Relaxed structures from a DFT study of Sc in place of Al at the 180° domain wall on (11-20) in wurtzite AlN

They can include metastable forms and reference structures, such as a clean host or a free molecule. Learned potentials proposed many of the starting structures, and made any amorphous part.

The defect with the wall at one place (Al119N120Sc), relaxed in r2SCAN+rVV10:
240
Lattice="9.9454 0 0 0 10.7515 0 -0.0003 2.6871 23.3518" pbc="T T T"
N 2.796 2.966 0.821
Al 4.71 2.978 0.826
N 7.766 2.968 0.823
Al 9.681 2.979 0.831
N 0.309 4.742 0.82
Al 2.224 4.729 0.824
N 5.281 4.742 0.818
Al 7.195 4.731 0.825
N 2.796 8.342 0.819
N 7.767 8.343 0.82
Al 4.71 8.354 0.824
Al 9.682 8.355 0.826
N 0.31 10.116 0.823
Al 2.224 10.105 0.825
N 5.281 10.117 0.819
Al 7.196 10.106 0.825
Al 4.697 0.272 2.345
N 7.779 0.275 2.35
Al 9.669 0.273 2.346
Al 2.21 2.06 2.346
Al 7.182 2.06 2.347
Al 4.696 5.649 2.344
Al 9.669 5.649 2.344
N 2.806 5.651 2.349
N 7.779 5.651 2.349
N 0.32 7.433 2.35
Al 2.21 7.436 2.345
N 5.292 7.434 2.349
Al 7.183 7.436 2.345
N 2.806 0.274 2.35
N 0.32 2.057 2.353
N 5.292 2.058 2.351
N 2.802 2.957 3.899
Al 4.699 2.959 3.899
N 7.774 2.958 3.899
Al 9.671 2.959 3.899
Al 2.212 4.749 3.896
Al 7.185 4.749 3.897
N 0.315 4.75 3.894
N 5.288 4.75 3.897
N 2.802 8.333 3.898
Al 4.699 8.335 3.898
N 7.774 8.334 3.897
Al 9.672 8.335 3.897
N 0.315 10.126 3.898
Al 2.212 10.124 3.898
N 5.288 10.126 3.898
Al 7.185 10.125 3.898
N 0.32 2.057 5.445
N 5.293 2.057 5.447
Al 4.697 5.649 5.449
Al 9.669 5.649 5.445
N 2.807 5.651 5.443
N 7.779 5.651 5.444
N 0.32 7.433 5.445
N 5.292 7.434 5.447
N 2.806 11.025 5.446
N 7.779 11.027 5.447
Al 2.21 2.059 5.451
Al 7.183 2.06 5.451
Al 2.21 7.435 5.45
Al 7.183 7.436 5.45
Al 4.697 11.024 5.451
Al 9.669 11.024 5.45
N 2.796 2.964 6.977
Al 4.71 2.977 6.972
N 7.767 2.968 6.976
Al 9.682 2.978 6.968
N 0.313 4.739 6.964
Al 2.228 4.728 6.966
N 5.279 4.741 6.975
Al 7.194 4.73 6.968
N 2.795 8.341 6.977
N 7.767 8.343 6.975
Al 4.71 8.354 6.972
Al 9.681 8.355 6.969
N 0.31 10.116 6.974
Al 2.224 10.104 6.971
N 5.281 10.117 6.978
Al 7.195 10.106 6.972
Al 2.897 2.04 8.612
Al 7.87 2.042 8.61
N 4.812 2.053 8.608
N 9.784 2.05 8.599
Al 0.412 5.668 8.591
N 2.327 5.654 8.601
Al 5.381 5.666 8.609
N 7.294 5.656 8.6
Al 2.897 7.417 8.611
N 4.811 7.43 8.607
Al 7.868 7.418 8.61
N 9.784 7.429 8.602
Al 0.41 11.039 8.608
N 2.325 11.028 8.607
Al 5.383 11.042 8.613
N 7.298 11.03 8.607
Al 0.422 2.96 10.122
N 2.313 2.962 10.136
Al 5.397 2.961 10.133
N 7.288 2.963 10.137
Al 2.91 4.746 10.127
N 4.798 4.745 10.134
Al 7.884 4.749 10.122
N 9.773 4.745 10.099
Al 0.424 8.333 10.128
N 2.313 8.335 10.138
Al 5.397 8.335 10.134
N 7.287 8.337 10.136
Al 2.912 10.121 10.132
N 4.801 10.12 10.139
Al 7.882 10.122 10.132
N 9.773 10.115 10.131
Al 0.421 5.637 11.646
N 9.777 2.043 11.663
Al 2.908 2.06 11.686
N 4.803 2.062 11.686
Al 7.881 2.056 11.685
N 2.322 5.642 11.687
Al 5.393 5.65 11.68
N 7.282 5.652 11.671
Al 2.904 7.438 11.692
N 4.8 7.44 11.689
Al 7.88 7.439 11.689
N 9.782 7.438 11.691
Al 0.425 11.02 11.673
N 2.322 11.019 11.686
Al 5.392 11.022 11.69
N 7.287 11.02 11.684
N 9.728 4.671 13.102
Al 0.42 2.926 13.212
Al 5.392 2.946 13.242
N 7.282 2.938 13.241
N 2.322 2.956 13.24
Al 2.937 4.745 13.234
N 4.836 4.746 13.237
Al 7.854 4.729 13.206
N 2.322 8.337 13.246
Al 5.392 8.342 13.235
N 7.282 8.345 13.229
Al 0.42 8.375 13.23
Al 2.906 10.132 13.243
N 4.803 10.132 13.244
Al 7.88 10.134 13.238
N 9.778 10.158 13.229
Al 2.903 2.063 14.799
N 4.8 2.061 14.799
Al 7.88 2.061 14.799
N 9.781 2.073 14.799
Sc 0.353 5.644 14.799
N 2.427 5.645 14.799
Al 5.409 5.646 14.799
N 7.347 5.645 14.799
Al 2.937 7.45 14.799
N 4.836 7.448 14.799
Al 7.854 7.481 14.799
N 9.728 7.6 14.799
Al 0.417 11.028 14.799
N 2.315 11.022 14.799
Al 5.394 11.022 14.799
N 7.293 11.019 14.799
Al 0.42 2.926 16.386
Al 5.393 2.946 16.356
N 7.282 2.938 16.357
N 2.322 2.956 16.358
Al 2.937 4.745 16.363
N 4.836 4.746 16.36
Al 7.854 4.729 16.392
N 2.322 8.337 16.352
Al 5.393 8.342 16.362
N 7.282 8.345 16.369
Al 0.42 8.375 16.367
Al 2.907 10.132 16.354
N 4.803 10.132 16.354
Al 7.88 10.134 16.359
N 9.778 10.158 16.369
N 9.728 4.671 16.496
Al 2.907 2.061 17.913
N 4.802 2.061 17.912
N 2.322 5.643 17.91
Al 5.392 5.649 17.919
N 7.282 5.653 17.926
Al 2.903 7.439 17.908
N 4.8 7.439 17.908
Al 7.88 7.44 17.911
N 9.782 7.437 17.906
Al 0.424 11.019 17.927
N 2.321 11.02 17.911
Al 5.391 11.021 17.91
N 7.287 11.02 17.913
Al 7.88 12.808 17.915
N 9.777 12.794 17.934
Al 0.42 5.636 17.954
Al 0.419 2.958 19.471
N 2.317 2.957 19.464
Al 5.394 2.959 19.46
N 7.292 2.958 19.463
Al 2.907 4.748 19.465
N 4.803 4.749 19.466
N 9.778 4.75 19.5
Al 7.881 4.75 19.471
Al 0.421 8.331 19.465
N 2.318 8.331 19.462
Al 5.394 8.333 19.459
N 7.292 8.332 19.464
Al 2.909 10.123 19.46
N 4.805 10.124 19.462
Al 7.879 10.123 19.461
N 9.777 10.119 19.47
Al 0.426 5.649 21.037
Al 5.396 5.648 21.019
N 2.316 5.65 21.016
N 7.285 5.65 21.018
Al 2.911 7.435 21.016
N 4.801 7.434 21.01
Al 7.882 7.434 21.018
N 9.773 7.432 21.016
Al 0.424 11.022 21.02
N 2.314 11.024 21.01
Al 5.397 11.023 21.015
N 7.287 11.025 21.011
Al 2.91 12.81 21.017
N 4.801 12.809 21.01
Al 7.883 12.81 21.017
N 9.773 12.806 21.019
Al 0.41 2.977 22.541
N 2.325 2.965 22.543
Al 5.383 2.977 22.536
N 7.297 2.966 22.543
Al 2.898 4.727 22.54
N 4.811 4.74 22.544
Al 7.869 4.729 22.542
N 2.325 8.342 22.541
N 7.297 8.343 22.542
Al 0.41 8.355 22.539
Al 5.383 8.354 22.536
Al 2.897 10.105 22.536
N 4.812 10.117 22.541
Al 7.869 10.105 22.537
N 9.784 10.116 22.545
N 9.784 4.739 22.555

The defect with the wall at one place (Al119N120Sc), relaxed in r2SCAN+rVV10:
240
Lattice="9.9454 0 0 0 10.7515 0 -0.0003 2.6871 23.3518" pbc="T T T"
N 2.803 2.967 0.813
Al 4.717 2.979 0.819
N 7.775 2.965 0.813
Al 9.69 2.976 0.814
N 0.316 4.739 0.805
Al 2.231 4.73 0.816
N 5.288 4.742 0.814
Al 7.204 4.729 0.818
N 2.806 8.345 0.806
N 7.773 8.343 0.807
Al 4.719 8.355 0.815
Al 9.688 8.357 0.797
N 0.316 10.118 0.808
Al 2.232 10.106 0.816
N 5.289 10.119 0.813
Al 7.203 10.106 0.817
N 2.813 0.274 2.342
Al 4.704 0.273 2.34
N 7.787 0.273 2.344
Al 9.676 0.27 2.334
N 0.328 2.052 2.337
Al 2.218 2.059 2.338
N 5.299 2.057 2.344
Al 7.189 2.058 2.338
Al 4.703 5.649 2.339
Al 9.678 5.649 2.328
N 2.812 5.652 2.343
N 7.787 5.65 2.342
N 0.328 7.434 2.305
Al 2.217 7.438 2.328
N 5.302 7.434 2.34
Al 7.19 7.435 2.333
N 2.813 2.957 3.89
Al 4.708 2.959 3.895
N 7.778 2.956 3.892
Al 9.675 2.958 3.879
N 0.323 4.732 3.869
Al 2.219 4.745 3.891
Al 7.192 4.749 3.892
N 5.297 4.75 3.892
N 2.818 8.341 3.877
Al 4.707 8.339 3.886
N 7.778 8.331 3.892
Al 9.68 8.326 3.852
N 0.318 10.127 3.896
Al 2.22 10.128 3.895
N 5.3 10.129 3.895
Al 7.196 10.126 3.898
N 0.372 7.361 5.308
N 0.322 2.095 5.434
Al 2.22 2.071 5.444
Al 7.193 2.069 5.449
N 2.818 5.627 5.447
Al 4.708 5.634 5.447
N 7.778 5.645 5.446
Al 9.68 5.615 5.418
Al 2.246 7.418 5.412
N 5.264 7.435 5.443
Al 7.164 7.433 5.439
N 2.818 11.033 5.435
Al 4.707 11.03 5.441
Al 9.68 11.063 5.436
N 5.297 2.069 5.45
N 7.778 11.025 5.452
N 2.807 2.956 7.005
Al 4.706 2.959 7.005
N 7.785 2.959 7.005
Al 9.683 2.965 7.005
Al 2.22 4.75 7.005
N 5.3 4.75 7.005
N 0.319 4.761 7.005
Al 7.197 4.752 7.005
N 2.754 8.334 7.005
Al 4.692 8.334 7.005
N 7.672 8.334 7.004
Sc 9.746 8.333 7.005
N 5.264 10.136 7.005
Al 7.163 10.139 7.005
Al 2.246 10.169 7.005
N 0.372 10.289 7.005
N 0.322 2.095 8.575
Al 2.22 2.071 8.565
N 5.297 2.069 8.559
Al 7.193 2.069 8.559
N 2.818 5.627 8.562
Al 4.707 5.634 8.561
N 7.778 5.645 8.563
Al 9.68 5.615 8.591
Al 2.246 7.418 8.596
N 5.264 7.435 8.566
Al 7.163 7.433 8.569
N 2.818 11.033 8.575
Al 4.707 11.03 8.568
N 7.778 11.025 8.558
Al 9.68 11.064 8.573
N 0.372 7.36 8.701
N 2.813 2.957 10.119
Al 4.709 2.958 10.116
N 7.779 2.957 10.117
Al 9.676 2.956 10.132
N 0.323 4.731 10.14
Al 2.22 4.745 10.121
N 5.297 4.749 10.117
Al 7.193 4.749 10.119
N 2.818 8.341 10.132
Al 4.707 8.338 10.125
N 7.778 8.331 10.116
N 0.318 10.126 10.112
Al 2.22 10.128 10.116
N 5.3 10.128 10.114
Al 7.197 10.127 10.113
Al 9.68 8.325 10.159
N 0.323 2.055 11.675
Al 2.221 2.06 11.667
N 5.295 2.061 11.668
Al 7.191 2.059 11.666
N 2.808 5.647 11.669
Al 4.706 5.647 11.666
N 7.783 5.645 11.669
Al 9.681 5.646 11.677
N 0.322 7.438 11.706
Al 2.219 7.439 11.676
N 5.297 7.438 11.672
Al 7.193 7.436 11.671
N 2.808 11.02 11.67
Al 4.706 11.021 11.665
N 7.782 11.019 11.667
Al 9.679 11.019 11.67
N 2.813 2.962 13.217
Al 4.703 2.96 13.221
N 7.785 2.961 13.216
Al 9.676 2.958 13.225
N 0.327 4.742 13.224
Al 2.217 4.747 13.223
N 5.299 4.746 13.216
Al 7.19 4.746 13.222
N 2.815 8.338 13.224
Al 4.704 8.336 13.225
N 7.784 8.338 13.221
Al 9.673 8.337 13.243
N 0.327 10.121 13.221
Al 2.217 10.123 13.224
N 5.299 10.122 13.216
Al 7.189 10.123 13.222
Al 2.231 2.042 14.743
Al 7.203 2.041 14.742
N 5.288 2.054 14.747
N 2.802 5.654 14.748
Al 4.717 5.665 14.742
N 7.774 5.653 14.748
Al 9.69 5.665 14.747
Al 2.23 7.417 14.748
N 5.288 7.428 14.75
Al 7.202 7.416 14.745
N 2.802 11.031 14.748
Al 4.717 11.042 14.742
N 7.774 11.03 14.747
Al 9.689 11.043 14.744
N 0.316 2.053 14.75
N 0.315 7.427 14.761
Al 0.418 2.978 16.383
N 2.333 2.967 16.377
Al 5.39 2.978 16.382
N 7.304 2.966 16.377
Al 2.904 4.73 16.383
N 4.819 4.741 16.377
Al 7.875 4.728 16.383
N 9.79 4.74 16.38
N 2.334 8.343 16.381
N 7.304 8.342 16.378
Al 0.419 8.355 16.389
Al 5.39 8.354 16.384
Al 2.905 10.106 16.382
N 4.819 10.117 16.376
Al 7.876 10.105 16.382
N 9.791 10.117 16.377
Al 2.917 2.06 17.903
Al 7.89 2.059 17.902
Al 0.431 5.648 17.904
Al 5.403 5.648 17.903
N 7.293 5.65 17.908
N 2.321 5.65 17.908
Al 2.918 7.435 17.905
N 4.808 7.433 17.908
Al 7.89 7.435 17.904
N 9.78 7.433 17.91
Al 0.431 11.024 17.901
N 2.321 11.027 17.907
Al 5.404 11.024 17.902
N 7.294 11.026 17.906
N 4.808 12.809 17.907
N 9.78 12.809 17.907
Al 0.428 2.959 19.455
N 2.326 2.958 19.455
Al 5.401 2.959 19.456
N 7.298 2.957 19.455
Al 2.915 4.749 19.456
Al 7.888 4.748 19.456
N 4.812 4.75 19.456
N 9.785 4.75 19.456
Al 0.428 8.335 19.456
N 2.326 8.333 19.457
Al 5.401 8.335 19.456
N 7.298 8.333 19.456
Al 2.915 10.124 19.454
N 4.812 10.126 19.454
Al 7.887 10.124 19.454
N 9.785 10.126 19.452
Al 0.431 5.648 21.008
Al 5.403 5.648 21.009
N 7.293 5.649 21.004
N 2.321 5.65 21.005
Al 2.917 7.435 21.009
N 4.807 7.433 21.005
Al 7.89 7.434 21.009
N 9.78 7.432 21.003
Al 0.431 11.024 21.003
N 2.321 11.026 21.002
Al 5.403 11.024 21.007
N 7.293 11.026 21.001
Al 2.917 12.812 21.008
N 4.808 12.809 21.004
Al 7.889 12.811 21.008
N 9.78 12.809 21.003
Al 0.418 2.979 22.527
N 2.333 2.967 22.533
Al 5.39 2.978 22.53
N 7.304 2.966 22.534
Al 2.904 4.73 22.53
N 4.819 4.742 22.535
Al 7.875 4.728 22.529
N 9.79 4.74 22.532
N 2.333 8.343 22.534
N 7.304 8.34 22.534
Al 0.418 8.354 22.526
Al 5.39 8.352 22.53
Al 2.906 10.106 22.526
N 4.821 10.116 22.532
Al 7.872 10.103 22.524
N 9.787 10.115 22.522

The defect with the wall at one place (Al119N120Sc), relaxed in r2SCAN+rVV10:
240
Lattice="9.9454 0 0 0 10.7515 0 -0.0003 2.6871 23.3518" pbc="T T T"
N 2.796 2.966 0.815
Al 4.711 2.978 0.82
N 7.768 2.966 0.815
Al 9.683 2.978 0.82
N 0.31 4.74 0.816
Al 2.225 4.729 0.82
N 5.282 4.741 0.816
Al 7.197 4.729 0.821
N 2.796 8.342 0.816
N 7.768 8.342 0.817
Al 4.711 8.353 0.821
Al 9.683 8.354 0.821
N 0.31 10.116 0.812
Al 2.225 10.104 0.818
N 5.282 10.116 0.814
Al 7.196 10.105 0.819
N 2.807 0.274 2.342
Al 4.697 0.272 2.339
N 7.779 0.275 2.343
Al 9.669 0.272 2.334
N 0.321 2.057 2.344
Al 2.211 2.059 2.34
N 5.293 2.057 2.346
Al 7.183 2.06 2.341
N 2.807 5.649 2.345
Al 4.697 5.647 2.341
N 7.779 5.65 2.346
Al 9.67 5.647 2.34
N 0.321 7.432 2.344
Al 2.211 7.434 2.341
N 5.293 7.432 2.346
Al 7.183 7.435 2.341
N 2.803 2.956 3.893
Al 4.7 2.959 3.894
N 7.775 2.957 3.894
Al 9.672 2.959 3.892
N 0.316 4.75 3.892
Al 2.213 4.748 3.893
N 5.289 4.75 3.895
Al 7.186 4.749 3.895
N 2.803 8.332 3.894
Al 4.7 8.333 3.894
N 7.775 8.332 3.894
Al 9.673 8.333 3.891
N 0.316 10.124 3.882
Al 2.213 10.123 3.889
N 5.289 10.125 3.891
Al 7.186 10.124 3.89
N 0.32 2.056 5.439
Al 2.211 2.057 5.445
N 5.293 2.058 5.444
Al 7.184 2.06 5.447
N 2.808 5.648 5.441
Al 4.698 5.647 5.448
N 7.779 5.649 5.445
Al 9.67 5.646 5.446
N 0.32 7.431 5.438
Al 2.21 7.433 5.446
N 5.294 7.432 5.443
Al 7.185 7.436 5.448
N 2.81 11.026 5.435
Al 4.698 11.024 5.442
N 7.778 11.026 5.438
Al 9.67 11.023 5.43
N 0.323 10.115 6.938
N 2.792 2.96 6.974
Al 4.707 2.975 6.971
N 7.771 2.966 6.973
Al 9.684 2.975 6.965
N 0.315 4.734 6.966
Al 2.229 4.725 6.966
N 5.278 4.739 6.975
Al 7.194 4.728 6.97
N 2.796 8.337 6.972
N 7.767 8.347 6.974
Al 4.711 8.351 6.969
Al 9.683 8.356 6.962
Al 2.234 10.102 6.959
N 5.275 10.116 6.97
Al 7.191 10.109 6.963
Al 2.891 2.041 8.613
Al 7.869 2.046 8.611
N 4.803 2.056 8.609
N 9.789 2.054 8.609
N 2.33 5.649 8.602
Al 0.416 5.661 8.595
Al 5.38 5.664 8.611
N 7.292 5.653 8.603
Al 2.898 7.413 8.608
N 4.81 7.428 8.604
Al 7.872 7.412 8.605
N 9.785 7.408 8.58
Al 0.407 11.034 8.564
N 2.328 11.023 8.602
Al 5.378 11.046 8.602
N 7.282 11.042 8.592
N 9.721 10.043 9.992
Al 0.423 3 10.124
N 2.317 2.963 10.143
Al 5.395 2.968 10.129
N 7.278 2.973 10.127
Al 2.91 4.752 10.137
N 4.799 4.751 10.143
Al 7.883 4.756 10.132
N 9.773 4.777 10.127
Al 0.423 8.304 10.102
N 2.317 8.335 10.137
Al 5.395 8.324 10.135
N 7.278 8.318 10.138
Al 2.938 10.117 10.126
N 4.83 10.118 10.135
Al 7.855 10.103 10.096
Al 2.936 2.072 11.697
N 4.835 2.072 11.695
Al 7.853 2.104 11.697
N 9.728 2.223 11.695
N 2.315 5.645 11.694
Al 5.394 5.646 11.697
N 7.294 5.643 11.695
Al 0.417 5.652 11.696
Al 2.903 7.438 11.696
N 4.8 7.437 11.694
Al 7.88 7.437 11.696
N 9.781 7.45 11.693
Sc 0.351 11.018 11.692
N 2.425 11.019 11.693
Al 5.408 11.021 11.696
N 7.346 11.02 11.693
N 2.322 2.961 13.248
Al 2.906 4.756 13.249
N 4.802 4.755 13.25
Al 0.42 2.998 13.263
Al 5.392 2.965 13.258
N 7.282 2.969 13.265
Al 7.88 4.758 13.255
N 9.777 4.782 13.265
Al 0.42 8.302 13.281
N 2.322 8.332 13.253
Al 5.392 8.321 13.251
N 7.282 8.314 13.252
Al 2.936 10.12 13.258
N 4.835 10.122 13.256
Al 7.853 10.105 13.286
N 9.728 10.047 13.39
Al 2.904 2.062 14.803
N 4.8 2.063 14.804
Al 7.88 2.063 14.806
N 9.781 2.061 14.802
Al 0.424 5.644 14.822
N 2.321 5.644 14.807
Al 5.391 5.645 14.806
N 7.287 5.644 14.809
Al 2.907 7.436 14.809
N 4.802 7.436 14.807
Al 7.88 7.432 14.81
N 9.777 7.418 14.83
Al 0.42 11.012 14.848
N 2.322 11.018 14.806
Al 5.392 11.025 14.815
N 7.282 11.028 14.822
Al 0.42 2.954 16.362
N 2.317 2.955 16.357
Al 5.393 2.956 16.357
N 7.291 2.956 16.359
Al 2.908 4.747 16.358
N 4.804 4.747 16.357
Al 7.878 4.747 16.358
N 9.777 4.742 16.365
Al 0.418 8.333 16.368
N 2.317 8.333 16.359
Al 5.393 8.333 16.357
N 7.291 8.334 16.358
Al 2.907 10.124 16.362
N 4.802 10.124 16.361
Al 7.881 10.126 16.367
N 9.777 10.124 16.394
Al 2.908 2.061 17.909
N 4.804 2.061 17.908
Al 7.879 2.061 17.911
Al 0.42 5.643 17.913
N 2.318 5.644 17.908
Al 5.393 5.644 17.908
N 7.29 5.645 17.909
Al 2.907 7.436 17.909
N 4.804 7.436 17.908
Al 7.879 7.436 17.91
N 9.776 7.433 17.916
Al 0.423 11.022 17.929
N 2.32 11.022 17.913
Al 5.392 11.02 17.912
N 7.288 11.022 17.915
N 9.777 12.811 17.913
Al 0.421 2.958 19.46
N 2.319 2.957 19.459
Al 5.394 2.958 19.457
N 7.291 2.957 19.461
Al 2.908 4.748 19.457
N 4.805 4.749 19.459
Al 7.88 4.748 19.458
N 9.777 4.748 19.462
Al 0.421 8.332 19.462
N 2.319 8.332 19.46
Al 5.394 8.333 19.457
N 7.291 8.332 19.461
Al 2.909 10.123 19.46
N 4.805 10.124 19.462
Al 7.88 10.124 19.462
N 9.777 10.123 19.473
Al 0.424 5.647 21.014
N 2.315 5.649 21.007
Al 5.397 5.647 21.012
N 7.287 5.649 21.008
Al 2.911 7.434 21.013
N 4.801 7.432 21.008
Al 7.883 7.434 21.014
N 9.773 7.431 21.011
Al 0.425 11.023 21.019
N 2.315 11.025 21.01
Al 5.397 11.023 21.014
N 7.287 11.025 21.011
Al 2.911 12.81 21.012
N 4.801 12.808 21.007
Al 7.883 12.81 21.013
N 9.774 12.808 21.009
Al 0.411 2.978 22.532
N 2.326 2.966 22.537
Al 5.383 2.977 22.532
N 7.298 2.966 22.538
Al 2.898 4.728 22.532
N 4.812 4.74 22.538
Al 7.869 4.728 22.532
N 9.784 4.74 22.538
N 2.326 8.341 22.538
N 7.298 8.341 22.539
Al 0.411 8.353 22.534
Al 5.383 8.352 22.533
Al 2.898 10.104 22.534
N 4.812 10.115 22.539
Al 7.87 10.104 22.535
N 9.784 10.115 22.542

The defect with the wall at one place (Al119N120Sc), relaxed in r2SCAN+rVV10:
240
Lattice="9.9454 0 0 0 10.7515 0 -0.0003 2.6871 23.3518" pbc="T T T"
N 2.795 2.966 0.815
Al 4.709 2.978 0.82
N 7.767 2.967 0.814
Al 9.682 2.978 0.82
N 0.309 4.74 0.816
Al 2.223 4.729 0.821
N 5.281 4.741 0.815
Al 7.195 4.729 0.82
N 2.795 8.342 0.816
N 7.767 8.342 0.816
Al 4.71 8.354 0.821
Al 9.682 8.354 0.821
N 0.309 10.116 0.812
Al 2.223 10.105 0.819
N 5.28 10.117 0.813
Al 7.195 10.105 0.818
N 2.805 0.274 2.344
Al 4.695 0.273 2.338
N 7.778 0.275 2.341
Al 9.668 0.273 2.334
N 0.319 2.057 2.344
Al 2.209 2.059 2.34
N 5.291 2.058 2.345
Al 7.181 2.06 2.339
N 2.805 5.649 2.346
Al 4.695 5.648 2.34
N 7.778 5.65 2.345
Al 9.668 5.648 2.339
N 0.319 7.432 2.344
Al 2.209 7.434 2.34
N 5.292 7.433 2.345
Al 7.181 7.435 2.34
N 2.8 2.957 3.894
Al 4.698 2.958 3.896
N 7.773 2.959 3.891
Al 9.671 2.959 3.894
N 0.315 4.749 3.891
Al 2.212 4.749 3.896
N 5.287 4.75 3.893
Al 7.184 4.75 3.895
N 2.801 8.332 3.893
Al 4.699 8.333 3.895
N 7.774 8.334 3.892
Al 9.671 8.333 3.893
N 0.316 10.124 3.882
Al 2.212 10.124 3.893
N 5.287 10.125 3.89
Al 7.183 10.125 3.89
N 0.313 2.061 5.442
Al 2.21 2.06 5.442
N 5.286 2.062 5.445
Al 7.184 2.062 5.44
N 2.8 5.644 5.447
Al 4.698 5.646 5.443
N 7.774 5.646 5.444
Al 9.672 5.644 5.44
N 0.314 7.436 5.441
Al 2.211 7.436 5.441
N 5.289 7.437 5.444
Al 7.187 7.438 5.442
N 2.801 11.021 5.442
Al 4.696 11.022 5.437
N 7.773 11.023 5.436
Al 9.671 11.022 5.425
N 2.8 2.956 6.996
Al 4.689 2.96 6.997
N 7.778 2.964 6.989
Al 9.668 2.957 6.997
N 0.319 4.739 6.988
Al 2.209 4.743 6.999
N 5.29 4.744 6.993
Al 7.18 4.748 6.995
N 2.807 8.337 6.99
Al 4.695 8.336 6.995
N 7.779 8.34 6.996
Al 9.672 8.338 6.995
N 0.321 10.123 6.965
Al 2.212 10.123 6.997
N 5.288 10.12 6.984
Al 7.174 10.124 6.984
N 0.305 2.049 8.533
Al 2.226 2.032 8.527
N 5.271 2.062 8.527
Al 7.184 2.055 8.515
N 2.799 5.646 8.525
Al 4.71 5.663 8.521
N 7.764 5.655 8.519
Al 9.68 5.668 8.504
N 0.327 7.411 8.501
Al 2.236 7.41 8.513
N 5.274 7.428 8.523
Al 7.19 7.415 8.517
N 2.807 11.021 8.529
Al 4.724 11.043 8.515
N 7.737 11.043 8.506
Al 9.653 11.037 8.473
N 9.735 10.028 10.022
N 7.288 2.982 10.146
N 9.789 4.779 10.146
Al 0.413 8.313 10.138
Al 7.841 10.085 10.124
Al 0.412 3.022 10.15
N 2.33 2.966 10.161
Al 5.382 2.99 10.16
Al 2.897 4.734 10.167
Al 7.873 4.742 10.161
N 4.81 4.751 10.164
N 2.335 8.333 10.156
Al 5.382 8.339 10.167
N 7.286 8.32 10.162
Al 2.937 10.091 10.159
N 4.854 10.116 10.15
Al 2.941 2.069 11.691
N 4.833 2.068 11.697
Al 7.857 2.104 11.69
N 9.725 2.222 11.696
N 2.313 5.647 11.699
Al 5.399 5.648 11.694
N 7.292 5.647 11.698
Al 0.422 5.653 11.695
Al 2.908 7.433 11.694
N 4.797 7.432 11.699
Al 7.885 7.435 11.694
N 9.779 7.442 11.7
Sc 0.36 11.023 11.684
N 2.427 11.02 11.695
Al 5.415 11.024 11.691
N 7.343 11.025 11.694
N 2.324 2.958 13.247
Al 0.422 2.998 13.264
Al 5.394 2.966 13.26
N 7.283 2.967 13.264
Al 2.909 4.753 13.253
N 4.804 4.756 13.25
Al 7.882 4.757 13.258
N 9.779 4.781 13.266
Al 0.422 8.303 13.283
N 2.324 8.33 13.254
Al 5.395 8.322 13.255
N 7.284 8.314 13.253
Al 2.938 10.118 13.261
N 4.838 10.122 13.255
Al 7.857 10.105 13.286
N 9.732 10.049 13.386
Al 2.905 2.061 14.803
N 4.801 2.062 14.804
Al 7.881 2.063 14.805
N 9.783 2.061 14.802
Al 0.425 5.643 14.822
N 2.322 5.643 14.808
Al 5.392 5.645 14.807
N 7.288 5.644 14.81
Al 2.909 7.435 14.809
N 4.804 7.436 14.808
Al 7.882 7.432 14.811
N 9.778 7.418 14.831
Al 0.421 11.011 14.846
N 2.323 11.017 14.806
Al 5.394 11.024 14.814
N 7.284 11.027 14.821
Al 0.421 2.954 16.362
N 2.318 2.955 16.357
Al 5.394 2.956 16.357
N 7.292 2.956 16.359
Al 2.909 4.746 16.359
N 4.806 4.747 16.358
Al 7.88 4.747 16.359
N 9.777 4.742 16.365
Al 0.419 8.332 16.369
N 2.318 8.333 16.359
Al 5.395 8.333 16.358
N 7.292 8.334 16.358
Al 2.908 10.123 16.363
N 4.804 10.124 16.361
Al 7.882 10.126 16.367
N 9.778 10.124 16.393
Al 2.908 2.061 17.909
N 4.805 2.06 17.908
Al 7.879 2.06 17.911
Al 0.421 5.642 17.913
N 2.319 5.644 17.908
Al 5.394 5.644 17.908
N 7.291 5.645 17.909
Al 2.907 7.436 17.91
N 4.805 7.436 17.908
Al 7.88 7.436 17.911
N 9.777 7.433 17.916
Al 0.423 11.021 17.929
N 2.32 11.022 17.913
Al 5.393 11.02 17.912
N 7.289 11.022 17.915
N 9.777 12.811 17.913
Al 0.421 2.958 19.46
N 2.319 2.957 19.459
Al 5.394 2.958 19.457
N 7.291 2.957 19.46
Al 2.908 4.748 19.458
N 4.805 4.749 19.459
Al 7.88 4.748 19.458
N 9.777 4.748 19.463
Al 0.421 8.332 19.462
N 2.319 8.332 19.461
Al 5.394 8.333 19.458
N 7.291 8.332 19.461
Al 2.909 10.123 19.461
N 4.805 10.124 19.462
Al 7.88 10.123 19.462
N 9.777 10.123 19.472
Al 0.424 5.647 21.014
N 2.314 5.649 21.008
Al 5.397 5.647 21.012
N 7.287 5.649 21.008
Al 2.91 7.434 21.013
N 4.801 7.432 21.008
Al 7.883 7.434 21.014
N 9.773 7.431 21.011
Al 0.424 11.023 21.019
N 2.315 11.025 21.01
Al 5.397 11.023 21.014
N 7.286 11.025 21.01
Al 2.911 12.81 21.012
N 4.801 12.808 21.006
Al 7.883 12.81 21.013
N 9.773 12.808 21.009
Al 0.411 2.978 22.532
N 2.325 2.966 22.537
Al 5.382 2.978 22.531
N 7.297 2.966 22.537
Al 2.897 4.728 22.532
N 4.811 4.74 22.538
Al 7.869 4.728 22.532
N 9.784 4.74 22.538
N 2.325 8.341 22.538
N 7.297 8.341 22.538
Al 0.41 8.353 22.534
Al 5.383 8.353 22.533
Al 2.897 10.104 22.534
N 4.811 10.116 22.538
Al 7.869 10.104 22.534
N 9.784 10.115 22.542
